Relaxed structures from a DFT study of the reaction Rh(acac)(cod)* → Rh(acac)* + cod* on Rh(111) precovered with 10.2 Si per nm²

They can include metastable forms and reference structures, such as a clean host or a free molecule. Learned potentials proposed many of the starting structures, and made any amorphous part.

A slab (Rh100Si16), relaxed in rev-vdW-DF2 with the first 50 atoms held:
116
Lattice="13.4753 0 0 -6.7377 11.67 0 0 0 27.5" pbc="T T F"
Rh 0 1.556 6
Rh 2.695 1.556 6
Rh 5.39 1.556 6
Rh 8.085 1.556 6
Rh 10.78 1.556 6
Rh -1.347 3.89 6
Rh 1.348 3.89 6
Rh 4.043 3.89 6
Rh 6.738 3.89 6
Rh 9.433 3.89 6
Rh -2.695 6.224 6
Rh 0 6.224 6
Rh 2.695 6.224 6
Rh 5.39 6.224 6
Rh 8.085 6.224 6
Rh -4.043 8.558 6
Rh -1.347 8.558 6
Rh 1.348 8.558 6
Rh 4.043 8.558 6
Rh 6.738 8.558 6
Rh -5.39 10.892 6
Rh -2.695 10.892 6
Rh 0 10.892 6
Rh 2.695 10.892 6
Rh 5.39 10.892 6
Rh 1.348 0.778 8.2
Rh 4.043 0.778 8.2
Rh 6.738 0.778 8.2
Rh 9.433 0.778 8.2
Rh 12.128 0.778 8.2
Rh 0 3.112 8.2
Rh 2.695 3.112 8.2
Rh 5.39 3.112 8.2
Rh 8.085 3.112 8.2
Rh 10.78 3.112 8.2
Rh -1.347 5.446 8.2
Rh 1.348 5.446 8.2
Rh 4.043 5.446 8.2
Rh 6.738 5.446 8.2
Rh 9.433 5.446 8.2
Rh -2.695 7.78 8.2
Rh 0 7.78 8.2
Rh 2.695 7.78 8.2
Rh 5.39 7.78 8.2
Rh 8.085 7.78 8.2
Rh -4.043 10.114 8.2
Rh -1.347 10.114 8.2
Rh 1.348 10.114 8.2
Rh 4.043 10.114 8.2
Rh 6.738 10.114 8.2
Rh 12.128 2.325 10.343
Rh 1.355 7.007 10.341
Rh 0.009 9.346 10.35
Rh 0 0.002 10.371
Rh 2.691 0 10.366
Rh 5.387 0.001 10.36
Rh 8.085 -0.001 10.355
Rh 10.782 0.003 10.361
Rh 1.349 2.335 10.361
Rh 4.038 2.337 10.353
Rh 6.735 2.334 10.362
Rh 9.428 2.323 10.352
Rh -2.69 4.665 10.382
Rh -0.006 4.671 10.37
Rh 2.694 4.679 10.366
Rh 5.388 4.659 10.353
Rh 8.084 4.663 10.357
Rh -4.043 7.004 10.39
Rh -1.342 7.001 10.38
Rh 4.042 7.006 10.375
Rh 6.73 7.013 10.365
Rh -5.391 9.349 10.355
Rh -2.694 9.338 10.357
Rh 2.692 9.343 10.358
Rh 5.385 9.339 10.365
Rh 8.078 1.54 12.621
Rh -0.036 1.585 12.624
Rh 2.709 1.572 12.603
Rh 5.37 1.565 12.615
Rh 10.783 1.579 12.626
Rh -1.36 3.88 12.595
Rh 4.033 3.88 12.612
Rh 6.733 3.906 12.637
Rh 9.421 3.904 12.611
Rh 0.009 6.238 12.595
Rh 5.382 6.23 12.63
Rh 8.085 6.216 12.629
Rh 2.661 6.25 12.592
Rh 1.34 8.535 12.632
Rh 6.731 8.549 12.629
Rh -1.363 8.558 12.601
Rh -2.705 10.881 12.628
Rh 0.007 10.901 12.62
Rh 2.673 10.898 12.613
Rh 5.382 10.882 12.623
Rh 1.321 3.908 12.667
Rh 4.049 8.545 12.674
Rh -4.051 8.567 12.651
Rh -5.404 10.865 12.674
Rh -2.677 6.216 12.797
Si 1.354 2.335 14.444
Si 2.697 4.798 14.419
Si -1.056 5.279 14.421
Si 2.742 0.035 14.451
Si 5.419 0.016 14.477
Si 10.733 0.007 14.471
Si 13.403 0.018 14.452
Si 6.731 2.312 14.471
Si 9.425 2.368 14.457
Si 5.354 4.668 14.453
Si 9.285 5.322 14.507
Si 5.359 7.721 14.481
Si 8.064 7.782 14.47
Si -2.627 7.972 14.51
Si -0.04 9.323 14.454
Si 2.685 9.349 14.465
